Relaxed structures from a DFT study of interstitial O at the metastable form of the coincidence interface of NiAl(110) with N-terminated wurtzite AlN(000-1)

They can include metastable forms and reference structures, such as a clean host or a free molecule. Learned potentials proposed many of the starting structures, and made any amorphous part.

A periodic cell (Al98N44Ni54O), relaxed in r2SCAN with the first 38 atoms held:
197
Lattice="0 8.0993 0 -11.4542 0 0 0.1889 -0.3385 24.4539" pbc="T T T"
N -10.871 3.323 20.532
N -3.589 7.029 20.545
N -6.723 7.764 20.53
N -9.821 0.411 20.607
N -1.492 1.144 20.635
N -4.625 1.876 20.607
N -7.736 2.589 20.554
N -2.55 4.084 20.575
N -5.661 4.83 20.601
N -8.753 5.549 20.598
N -0.423 6.28 20.581
Al -6.376 1.395 21.144
Al -10.5 5.042 21.148
Al -2.197 5.852 21.076
Al -5.342 6.616 21.146
Al -3.248 0.661 21.201
Al -9.485 2.189 21.177
Al -1.157 2.929 21.226
Al -7.391 4.315 21.241
Al -8.442 7.317 21.246
Al -0.1 -0.074 21.276
Al -4.289 3.638 21.269
Ni -6.408 7.71 23.436
Ni -9.312 3.598 23.514
Ni -3.569 7.716 23.55
Ni -0.73 3.635 23.642
Al -10.753 1.602 23.724
Al -7.868 1.613 23.695
Al -4.984 1.639 23.67
Al -2.144 1.629 23.71
Ni -6.478 3.649 23.66
Ni -3.63 3.664 23.713
Al -7.865 5.667 23.731
Al -5.024 5.658 23.745
Ni -9.245 7.667 23.692
Ni -0.677 7.699 23.726
Al -10.72 5.675 23.776
Al -2.141 5.668 23.79
Al -10.927 3.967 1.208
Al -8.093 3.966 1.209
Al -5.229 3.981 1.244
Al -2.35 3.982 1.237
Al -8.038 8.026 1.213
Al -5.229 8.038 1.168
Al -2.378 8.034 1.22
Ni -9.493 1.922 1.261
Ni -0.927 1.943 1.283
Ni -6.637 1.97 1.258
Ni -3.802 1.974 1.281
Ni -9.477 6 1.304
Ni -6.651 5.986 1.313
Ni -3.809 6.012 1.284
Ni -0.905 6.006 1.285
Al -10.923 8.023 1.256
Ni -9.527 3.974 3.238
Ni -0.939 3.969 3.249
Ni -6.643 8.02 3.246
Ni -3.808 8.029 3.243
Al -10.96 1.948 3.271
Al -8.085 1.947 3.27
Al -5.224 1.946 3.269
Al -2.375 1.948 3.272
Ni -6.656 3.974 3.272
Ni -3.795 3.971 3.282
Al -10.963 5.994 3.294
Al -8.088 5.997 3.303
Al -5.215 6.002 3.293
Al -2.372 5.999 3.288
Ni -9.515 8.022 3.277
Ni -0.95 8.024 3.264
Ni -9.562 1.933 5.268
Ni -3.802 1.943 5.294
Ni -0.987 1.936 5.279
Ni -6.627 1.955 5.26
Al -10.996 3.969 5.282
Al -8.115 3.97 5.264
Al -5.217 3.968 5.296
Al -2.382 3.971 5.313
Ni -9.561 6.003 5.31
Ni -6.634 5.974 5.289
Ni -3.801 5.991 5.331
Ni -0.985 6.008 5.324
Al -10.987 8.014 5.286
Al -8.081 8.015 5.274
Al -5.234 8.017 5.316
Al -2.404 8.016 5.308
Al -8.083 1.947 7.183
Al -8.102 5.993 7.249
Ni -9.53 -0.1 7.285
Ni -0.986 -0.097 7.315
Al -11.038 1.916 7.266
Al -5.258 1.94 7.338
Ni -9.578 3.949 7.286
Ni -6.657 3.977 7.276
Al -11.013 5.984 7.316
Ni -6.693 -0.084 7.357
Ni -3.825 -0.081 7.393
Al -2.425 1.928 7.364
Ni -3.83 3.963 7.36
Ni -1.003 3.951 7.356
Al -5.241 6.002 7.358
Al -2.394 5.981 7.41
Ni -9.485 1.864 9.054
Al -8.158 4.033 9.221
Ni -9.531 6.031 9.192
Ni -0.991 1.858 9.334
Ni -6.847 2.004 9.284
Al -10.973 3.836 9.302
Ni -6.765 6.005 9.299
Al -10.917 -0.059 9.357
Al -8.135 -0.064 9.438
Al -5.341 -0.06 9.383
Ni -3.939 1.918 9.447
Al -2.456 3.942 9.373
Al -5.345 3.981 9.365
Al -2.333 7.955 9.388
Ni -0.79 5.919 9.496
Ni -3.885 6.006 9.502
O -10.542 3.76 11.102
Ni -3.786 -0.094 11.222
Ni -6.98 4.144 11.237
Al -5.743 1.962 11.339
Al -9.234 2.494 11.261
Ni -1.121 3.713 11.266
Ni -3.986 3.85 11.303
Al -5.432 6.107 11.341
Ni -8.157 6.578 11.287
Ni -0.742 7.905 11.287
Al -10.476 5.594 11.382
Al -2.298 5.912 11.394
Al -2.473 1.84 11.46
N -3.154 0.773 13.089
N -6.219 1.465 13.108
N -9.392 2.175 13.081
N -1.156 2.921 13.147
N -8.37 7.313 13.092
N -0.087 -0.017 13.151
N -7.337 4.373 13.188
N -10.497 5.225 13.245
N -5.277 6.582 13.171
N -4.212 3.667 13.267
N -2.164 5.899 13.277
Al -9.767 0.392 13.603
Al -10.825 3.396 13.642
Al -6.655 7.802 13.646
Al -7.649 2.626 13.702
Al -8.701 5.582 13.729
Al -3.536 7.096 13.735
Al -1.381 1.156 13.775
Al -4.524 1.925 13.8
Al -2.488 4.126 13.772
Al -5.611 4.811 13.771
Al -0.42 6.374 13.8
N -9.783 0.404 15.554
N -1.452 1.151 15.649
N -7.689 2.603 15.607
N -10.821 3.349 15.574
N -8.726 5.556 15.631
N -3.547 7.069 15.637
N -6.662 7.785 15.58
N -4.562 1.88 15.668
N -2.487 4.101 15.673
N -5.616 4.828 15.661
N -0.417 6.314 15.685
Al -0.056 -0.028 16.215
Al -3.19 0.707 16.246
Al -6.323 1.424 16.199
Al -9.447 2.152 16.156
Al -1.108 2.914 16.206
Al -4.238 3.65 16.227
Al -7.365 4.367 16.203
Al -10.479 5.109 16.182
Al -2.166 5.865 16.219
Al -5.3 6.598 16.19
Al -8.413 7.327 16.164
N -0.09 -0.008 18.117
N -3.213 0.729 18.133
N -6.341 1.45 18.095
N -9.468 2.177 18.067
N -1.138 2.922 18.101
N -4.27 3.662 18.119
N -7.385 4.39 18.104
N -10.498 5.125 18.094
N -2.182 5.878 18.123
N -5.315 6.609 18.091
N -8.44 7.344 18.076
Al -10.846 3.364 18.647
Al -6.701 7.791 18.643
Al -9.803 0.431 18.695
Al -1.466 1.173 18.72
Al -4.605 1.91 18.697
Al -7.729 2.632 18.654
Al -2.524 4.105 18.676
Al -5.647 4.848 18.69
Al -8.754 5.585 18.679
Al -0.418 6.323 18.667
Al -3.572 7.064 18.656

A periodic cell (Al98N44Ni54), relaxed in r2SCAN with the first 38 atoms held:
196
Lattice="0 8.0993 0 -11.4542 0 0 0.1889 -0.3385 24.4539" pbc="T T T"
N -10.871 3.323 20.532
N -3.589 7.029 20.545
N -6.723 7.764 20.53
N -9.821 0.411 20.607
N -1.492 1.144 20.635
N -4.625 1.876 20.607
N -7.736 2.589 20.554
N -2.55 4.084 20.575
N -5.661 4.83 20.601
N -8.753 5.549 20.598
N -0.423 6.28 20.581
Al -6.376 1.395 21.144
Al -10.5 5.042 21.148
Al -2.197 5.852 21.076
Al -5.342 6.616 21.146
Al -3.248 0.661 21.201
Al -9.485 2.189 21.177
Al -1.157 2.929 21.226
Al -7.391 4.315 21.241
Al -8.442 7.317 21.246
Al -0.1 -0.074 21.276
Al -4.289 3.638 21.269
Ni -6.408 7.71 23.436
Ni -9.312 3.598 23.514
Ni -3.569 7.716 23.55
Ni -0.73 3.635 23.642
Al -10.753 1.602 23.724
Al -7.868 1.613 23.695
Al -4.984 1.639 23.67
Al -2.144 1.629 23.71
Ni -6.478 3.649 23.66
Ni -3.63 3.664 23.713
Al -7.865 5.667 23.731
Al -5.024 5.658 23.745
Ni -9.245 7.667 23.692
Ni -0.677 7.699 23.726
Al -10.72 5.675 23.776
Al -2.141 5.668 23.79
Al -10.929 3.975 1.213
Al -8.092 3.975 1.214
Al -2.355 3.99 1.243
Al -8.04 8.035 1.218
Al -5.231 8.047 1.172
Al -2.381 8.043 1.224
Ni -9.491 1.931 1.267
Ni -6.638 1.979 1.269
Ni -3.808 1.983 1.291
Ni -0.931 1.952 1.288
Al -5.231 3.99 1.251
Ni -9.478 6.008 1.309
Ni -6.652 5.996 1.314
Ni -3.812 6.022 1.284
Ni -0.908 6.014 1.29
Al -10.924 8.032 1.261
Ni -9.526 3.992 3.245
Al -10.962 1.968 3.277
Al -8.083 1.967 3.283
Al -5.232 1.968 3.292
Al -2.386 1.969 3.282
Ni -6.656 3.998 3.289
Ni -3.805 3.992 3.297
Ni -0.947 3.986 3.258
Al -10.967 6.016 3.297
Al -8.089 6.019 3.308
Al -5.219 6.024 3.3
Al -2.379 6.021 3.293
Ni -9.514 8.042 3.288
Ni -6.645 8.041 3.255
Ni -0.956 8.046 3.272
Ni -3.817 8.051 3.253
Al -10.989 -0.047 5.293
Al -8.088 -0.047 5.297
Al -5.239 -0.048 5.333
Al -2.412 -0.049 5.318
Ni -9.556 1.975 5.273
Ni -6.642 1.987 5.303
Ni -3.812 1.979 5.321
Ni -0.996 1.975 5.277
Al -11.001 4.005 5.286
Al -8.116 4.002 5.281
Al -5.23 3.999 5.326
Al -2.389 4.005 5.329
Ni -9.561 6.035 5.307
Ni -6.641 6.01 5.294
Ni -3.811 6.021 5.338
Ni -0.991 6.042 5.325
Al -8.119 1.985 7.244
Ni -9.555 -0.046 7.314
Ni -0.984 -0.045 7.316
Al -11.046 1.976 7.255
Ni -9.58 4.004 7.282
Ni -6.691 4.013 7.32
Al -11.019 6.025 7.314
Al -8.108 6.044 7.263
Ni -6.694 -0.035 7.372
Ni -3.819 -0.028 7.411
Al -5.273 1.983 7.384
Al -2.411 1.977 7.389
Ni -3.834 3.997 7.384
Ni -1.002 4.007 7.372
Al -5.246 6.043 7.369
Al -2.4 6.027 7.414
Ni -9.593 1.961 9.124
Ni -9.545 6.051 9.208
Al -10.938 -0.038 9.348
Al -10.948 3.918 9.343
Al -8.217 4.109 9.287
Ni -6.755 6.05 9.313
Al -2.305 -0.082 9.393
Al -8.156 -0.019 9.417
Al -5.332 -0.004 9.401
Ni -0.925 1.931 9.382
Ni -6.929 2.069 9.383
Al -5.356 4.014 9.368
Al -2.45 3.986 9.408
Ni -3.882 1.974 9.472
Ni -0.818 5.935 9.499
Ni -3.877 6.052 9.507
Ni -3.736 0.008 11.23
Al -8.819 2.328 11.222
Ni -0.958 3.872 11.217
Ni -4.043 3.874 11.31
Ni -6.957 4.138 11.254
Al -10.579 5.825 11.325
Ni -8.173 6.627 11.268
Ni -0.722 7.88 11.296
Al -5.712 1.944 11.359
Al -2.319 5.962 11.391
Al -5.407 6.161 11.351
Al -2.376 1.962 11.495
N -9.354 2.172 13.009
N -1.166 2.888 13.038
N -3.143 0.77 13.112
N -6.212 1.457 13.134
N -10.503 5.162 13.109
N -8.37 7.304 13.095
N -0.067 -0.037 13.153
N -7.321 4.372 13.202
N -5.273 6.582 13.192
N -4.207 3.656 13.269
N -2.167 5.889 13.273
Al -9.752 0.393 13.588
Al -10.812 3.352 13.57
Al -7.626 2.633 13.723
Al -8.704 5.558 13.684
Al -3.536 7.096 13.739
Al -6.653 7.792 13.659
Al -1.376 1.127 13.767
Al -4.513 1.913 13.812
Al -2.485 4.117 13.753
Al -5.599 4.812 13.771
Al -0.415 6.341 13.772
N -9.776 0.406 15.538
N -10.819 3.335 15.517
N -1.441 1.143 15.636
N -7.688 2.598 15.613
N -8.739 5.545 15.597
N -3.537 7.058 15.642
N -6.661 7.776 15.588
N -4.557 1.872 15.678
N -2.473 4.084 15.652
N -5.609 4.821 15.662
N -0.399 6.294 15.655
Al -0.045 -0.042 16.199
Al -3.182 0.699 16.245
Al -6.319 1.416 16.205
Al -9.446 2.147 16.15
Al -1.097 2.902 16.197
Al -4.23 3.643 16.225
Al -7.365 4.368 16.193
Al -10.475 5.088 16.172
Al -2.155 5.852 16.206
Al -5.294 6.59 16.192
Al -8.415 7.316 16.152
N -0.087 -0.019 18.103
N -3.207 0.724 18.132
N -6.34 1.447 18.097
N -9.47 2.174 18.059
N -1.132 2.915 18.091
N -4.263 3.659 18.117
N -7.385 4.389 18.096
N -10.496 5.114 18.082
N -2.175 5.869 18.112
N -5.312 6.605 18.091
N -8.442 7.336 18.067
Al -6.702 7.786 18.643
Al -9.802 0.426 18.692
Al -1.461 1.166 18.719
Al -4.601 1.906 18.697
Al -7.729 2.631 18.652
Al -10.844 3.358 18.651
Al -2.519 4.1 18.677
Al -5.645 4.845 18.689
Al -8.753 5.58 18.68
Al -0.414 6.316 18.666
Al -3.567 7.058 18.655

A periodic cell (Al98N44Ni54O), relaxed in r2SCAN with the first 38 atoms held:
197
Lattice="0 8.0993 0 -11.4542 0 0 0.1889 -0.3385 24.4539" pbc="T T T"
N -10.871 3.323 20.532
N -3.589 7.029 20.545
N -6.723 7.764 20.53
N -9.821 0.411 20.607
N -1.492 1.144 20.635
N -4.625 1.876 20.607
N -7.736 2.589 20.554
N -2.55 4.084 20.575
N -5.661 4.83 20.601
N -8.753 5.549 20.598
N -0.423 6.28 20.581
Al -6.376 1.395 21.144
Al -10.5 5.042 21.148
Al -2.197 5.852 21.076
Al -5.342 6.616 21.146
Al -3.248 0.661 21.201
Al -9.485 2.189 21.177
Al -1.157 2.929 21.226
Al -7.391 4.315 21.241
Al -8.442 7.317 21.246
Al -0.1 -0.074 21.276
Al -4.289 3.638 21.269
Ni -6.408 7.71 23.436
Ni -9.312 3.598 23.514
Ni -3.569 7.716 23.55
Ni -0.73 3.635 23.642
Al -10.753 1.602 23.724
Al -7.868 1.613 23.695
Al -4.984 1.639 23.67
Al -2.144 1.629 23.71
Ni -6.478 3.649 23.66
Ni -3.63 3.664 23.713
Al -7.865 5.667 23.731
Al -5.024 5.658 23.745
Ni -9.245 7.667 23.692
Ni -0.677 7.699 23.726
Al -10.72 5.675 23.776
Al -2.141 5.668 23.79
Al -10.906 3.974 1.207
Al -8.069 3.973 1.21
Al -5.205 3.988 1.246
Al -2.33 3.989 1.238
Al -8.013 8.032 1.208
Al -5.204 8.045 1.166
Al -2.357 8.041 1.22
Ni -9.47 1.929 1.258
Ni -6.613 1.978 1.252
Ni -3.779 1.982 1.28
Ni -0.908 1.952 1.284
Ni -9.454 6.005 1.305
Ni -6.626 5.993 1.311
Ni -3.791 6.018 1.284
Ni -0.889 6.013 1.286
Al -10.902 8.029 1.251
Ni -9.484 3.987 3.236
Ni -6.596 8.038 3.235
Ni -3.771 8.043 3.238
Al -10.921 1.963 3.259
Al -8.04 1.962 3.264
Al -5.181 1.963 3.273
Al -2.335 1.963 3.272
Ni -6.607 3.991 3.272
Ni -3.754 3.987 3.288
Ni -0.903 3.983 3.257
Al -10.922 6.009 3.285
Al -8.041 6.014 3.303
Al -5.176 6.018 3.303
Al -2.336 6.015 3.288
Ni -9.469 8.035 3.267
Ni -0.908 8.038 3.261
Ni -9.51 1.97 5.241
Al -10.921 -0.057 5.274
Al -8.028 -0.06 5.266
Al -5.17 -0.059 5.309
Al -2.333 -0.058 5.295
Ni -6.574 1.981 5.258
Ni -3.731 1.974 5.296
Ni -0.919 1.965 5.277
Al -10.936 3.996 5.285
Al -8.054 3.995 5.255
Al -5.157 3.995 5.312
Al -2.316 3.996 5.328
Ni -9.509 6.026 5.294
Ni -6.577 5.996 5.316
Ni -3.73 6.011 5.343
Ni -0.915 6.027 5.307
Al -8.051 1.966 7.166
Al -8.043 6.021 7.246
Ni -9.481 -0.064 7.293
Ni -6.628 -0.068 7.338
Ni -0.882 -0.042 7.293
Al -10.933 1.966 7.268
Al -5.158 1.984 7.302
Ni -9.484 3.998 7.274
Ni -6.626 4 7.285
Al -10.936 6.015 7.319
Ni -3.697 -0.034 7.356
Al -2.301 1.981 7.38
Ni -3.729 4.012 7.389
Ni -0.903 3.988 7.382
Al -5.161 6.025 7.364
Al -2.298 6.016 7.411
Ni -9.416 1.957 9.125
Ni -6.732 2.042 9.13
Ni -9.419 5.991 9.214
Al -10.812 -0.094 9.333
Al -2.196 -0.067 9.333
Al -5.187 -0.008 9.264
Al -10.829 3.954 9.313
Al -8.11 3.98 9.346
Ni -6.714 6.009 9.278
Al -8.059 -0.007 9.367
Ni -0.741 1.935 9.442
Ni -3.787 2.016 9.376
Al -5.303 4.015 9.366
Al -2.341 3.982 9.447
Ni -0.744 5.934 9.527
Ni -3.786 6.029 9.498
O -5.455 0.058 11.068
Ni -0.744 3.861 11.247
Ni -3.434 0.027 11.261
Ni -0.667 -0.036 11.269
Al -5.928 1.81 11.323
Al -10.36 1.94 11.258
Ni -4.077 3.735 11.311
Ni -6.902 4.532 11.285
Al -10.559 5.885 11.336
Ni -8.224 6.681 11.278
Al -2.263 5.98 11.408
Al -5.355 6.349 11.39
Al -2.283 2.061 11.474
N -9.601 2.146 13
N -6.351 1.498 13.137
N -1.245 2.889 13.086
N -10.571 5.174 13.117
N -8.438 7.314 13.11
N -0.142 -0.048 13.202
N -3.218 0.743 13.179
N -7.406 4.364 13.159
N -4.272 3.657 13.259
N -2.213 5.865 13.284
N -5.323 6.562 13.261
Al -7.804 2.624 13.617
Al -9.833 0.374 13.664
Al -10.915 3.385 13.658
Al -8.761 5.56 13.686
Al -6.71 7.803 13.673
Al -1.468 1.112 13.8
Al -4.607 1.915 13.782
Al -2.565 4.11 13.775
Al -5.677 4.793 13.769
Al -0.48 6.332 13.8
Al -3.588 7.073 13.774
N -9.831 0.395 15.582
N -7.782 2.598 15.558
N -10.885 3.35 15.567
N -8.793 5.545 15.598
N -6.716 7.775 15.596
N -1.494 1.142 15.668
N -4.623 1.867 15.662
N -2.533 4.079 15.671
N -5.673 4.803 15.664
N -0.452 6.291 15.678
N -3.58 7.042 15.672
Al -0.104 -0.045 16.224
Al -3.246 0.696 16.244
Al -6.391 1.429 16.176
Al -9.503 2.148 16.165
Al -1.16 2.901 16.223
Al -4.291 3.632 16.226
Al -7.426 4.35 16.179
Al -10.521 5.098 16.2
Al -2.204 5.843 16.23
Al -5.346 6.577 16.187
Al -8.457 7.309 16.169
N -0.119 -0.02 18.121
N -3.244 0.725 18.134
N -6.378 1.451 18.082
N -9.5 2.172 18.069
N -1.164 2.915 18.109
N -4.296 3.656 18.119
N -7.419 4.382 18.089
N -10.522 5.117 18.099
N -2.202 5.866 18.128
N -5.344 6.601 18.091
N -8.469 7.332 18.078
Al -6.726 7.788 18.638
Al -9.828 0.423 18.696
Al -1.494 1.164 18.722
Al -4.635 1.904 18.693
Al -7.757 2.628 18.655
Al -10.871 3.357 18.656
Al -2.551 4.097 18.682
Al -5.676 4.841 18.685
Al -8.775 5.576 18.685
Al -0.44 6.314 18.676
Al -3.598 7.057 18.652

A periodic cell (Al98N44Ni54O), relaxed in r2SCAN with the first 38 atoms held:
197
Lattice="0 8.0993 0 -11.4542 0 0 0.1889 -0.3385 24.4539" pbc="T T T"
N -10.871 3.323 20.532
N -3.589 7.029 20.545
N -6.723 7.764 20.53
N -9.821 0.411 20.607
N -1.492 1.144 20.635
N -4.625 1.876 20.607
N -7.736 2.589 20.554
N -2.55 4.084 20.575
N -5.661 4.83 20.601
N -8.753 5.549 20.598
N -0.423 6.28 20.581
Al -6.376 1.395 21.144
Al -10.5 5.042 21.148
Al -2.197 5.852 21.076
Al -5.342 6.616 21.146
Al -3.248 0.661 21.201
Al -9.485 2.189 21.177
Al -1.157 2.929 21.226
Al -7.391 4.315 21.241
Al -8.442 7.317 21.246
Al -0.1 -0.074 21.276
Al -4.289 3.638 21.269
Ni -6.408 7.71 23.436
Ni -9.312 3.598 23.514
Ni -3.569 7.716 23.55
Ni -0.73 3.635 23.642
Al -10.753 1.602 23.724
Al -7.868 1.613 23.695
Al -4.984 1.639 23.67
Al -2.144 1.629 23.71
Ni -6.478 3.649 23.66
Ni -3.63 3.664 23.713
Al -7.865 5.667 23.731
Al -5.024 5.658 23.745
Ni -9.245 7.667 23.692
Ni -0.677 7.699 23.726
Al -10.72 5.675 23.776
Al -2.141 5.668 23.79
Al -10.91 3.974 1.21
Al -8.075 3.974 1.213
Al -5.21 3.988 1.247
Al -2.333 3.989 1.24
Al -8.021 8.032 1.214
Al -5.208 8.044 1.173
Al -2.359 8.039 1.227
Ni -9.477 1.931 1.258
Ni -0.91 1.95 1.285
Ni -6.62 1.976 1.254
Ni -3.78 1.981 1.283
Ni -9.461 6.006 1.307
Ni -6.631 5.994 1.316
Ni -3.792 6.019 1.287
Ni -0.89 6.012 1.29
Al -10.907 8.029 1.257
Ni -9.496 3.988 3.243
Ni -6.611 8.038 3.249
Al -10.93 1.962 3.27
Al -8.054 1.961 3.268
Al -5.186 1.961 3.268
Al -2.339 1.962 3.277
Ni -6.618 3.989 3.274
Ni -3.761 3.988 3.289
Ni -0.907 3.981 3.256
Al -10.93 6.009 3.3
Al -8.055 6.013 3.308
Al -5.185 6.019 3.304
Al -2.338 6.016 3.296
Ni -9.484 8.037 3.279
Ni -3.773 8.045 3.253
Ni -0.912 8.037 3.279
Ni -6.581 1.973 5.243
Al -10.929 -0.061 5.304
Al -8.045 -0.065 5.281
Al -5.187 -0.064 5.321
Al -2.343 -0.061 5.326
Ni -9.524 1.966 5.258
Ni -3.743 1.962 5.297
Ni -0.934 1.961 5.289
Al -10.952 3.992 5.295
Al -8.063 3.991 5.263
Al -5.168 3.994 5.305
Al -2.332 3.995 5.322
Ni -9.516 6.011 5.318
Ni -6.595 5.998 5.314
Ni -3.745 6.015 5.339
Ni -0.928 6.032 5.335
Al -8.031 1.968 7.16
Ni -9.47 -0.072 7.332
Ni -0.887 -0.044 7.346
Al -10.967 1.961 7.282
Al -5.168 1.968 7.299
Ni -9.49 3.979 7.286
Ni -6.608 4.003 7.284
Al -10.95 6.007 7.334
Al -8.048 6.017 7.274
Ni -6.657 -0.06 7.367
Ni -3.746 -0.047 7.391
Al -2.342 1.966 7.393
Ni -3.757 4.001 7.375
Ni -0.956 3.988 7.373
Al -5.183 6.039 7.361
Al -2.324 6.02 7.423
Ni -9.389 2.089 9.034
Ni -6.7 2.024 9.144
Ni -9.458 5.987 9.209
Al -10.888 3.932 9.3
Al -8.092 4.038 9.346
Al -5.294 4.033 9.343
Ni -6.693 6.052 9.317
Al -10.832 -0.085 9.393
Al -2.26 -0.086 9.375
Al -5.258 -0.005 9.377
Ni -0.86 1.903 9.441
Ni -3.859 1.985 9.45
Al -2.382 3.98 9.43
Al -8.042 -0.007 9.528
Ni -3.82 6.055 9.497
Ni -0.746 5.946 9.557
O -9.475 0.718 10.481
Ni -3.68 0.004 11.215
Ni -0.804 3.753 11.231
Ni -0.772 -0.079 11.295
Al -10.428 1.989 11.325
Al -5.822 1.992 11.288
Ni -4.033 3.873 11.301
Ni -6.837 4.359 11.273
Al -10.541 5.708 11.345
Ni -8.144 6.475 11.301
Al -2.293 5.933 11.4
Al -5.331 6.213 11.357
Al -2.395 1.993 11.518
N -9.6 2.166 13.03
N -3.194 0.769 13.106
N -6.303 1.464 13.053
N -1.234 2.9 13.124
N -8.428 7.289 13.104
N -0.126 -0.035 13.174
N -7.387 4.356 13.167
N -10.559 5.171 13.164
N -5.313 6.586 13.206
N -4.256 3.659 13.257
N -2.206 5.884 13.279
Al -9.809 0.367 13.649
Al -7.786 2.61 13.586
Al -6.709 7.796 13.634
Al -10.911 3.395 13.696
Al -8.751 5.552 13.702
Al -3.576 7.094 13.741
Al -1.439 1.127 13.8
Al -4.595 1.913 13.769
Al -2.549 4.123 13.78
Al -5.663 4.802 13.757
Al -0.466 6.346 13.789
N -7.758 2.587 15.538
N -9.821 0.391 15.573
N -4.613 1.87 15.645
N -10.876 3.35 15.595
N -8.78 5.538 15.61
N -3.576 7.057 15.644
N -6.703 7.777 15.571
N -1.49 1.143 15.662
N -2.526 4.09 15.674
N -5.658 4.815 15.651
N -0.445 6.298 15.673
Al -0.093 -0.042 16.223
Al -3.239 0.7 16.243
Al -6.379 1.423 16.171
Al -9.486 2.144 16.157
Al -1.155 2.905 16.226
Al -4.283 3.638 16.218
Al -7.411 4.344 16.169
Al -10.514 5.103 16.204
Al -2.199 5.855 16.221
Al -5.338 6.586 16.179
Al -8.444 7.308 16.159
N -0.113 -0.016 18.119
N -3.24 0.726 18.13
N -6.37 1.449 18.077
N -9.49 2.172 18.065
N -1.162 2.916 18.111
N -4.293 3.656 18.113
N -7.41 4.379 18.083
N -10.519 5.121 18.103
N -2.2 5.872 18.122
N -5.338 6.603 18.084
N -8.46 7.333 18.072
Al -6.72 7.788 18.638
Al -9.821 0.424 18.694
Al -1.49 1.166 18.723
Al -4.631 1.906 18.694
Al -7.75 2.627 18.654
Al -10.865 3.357 18.652
Al -2.548 4.101 18.68
Al -5.671 4.842 18.683
Al -8.768 5.576 18.68
Al -0.437 6.318 18.676
Al -3.594 7.059 18.654
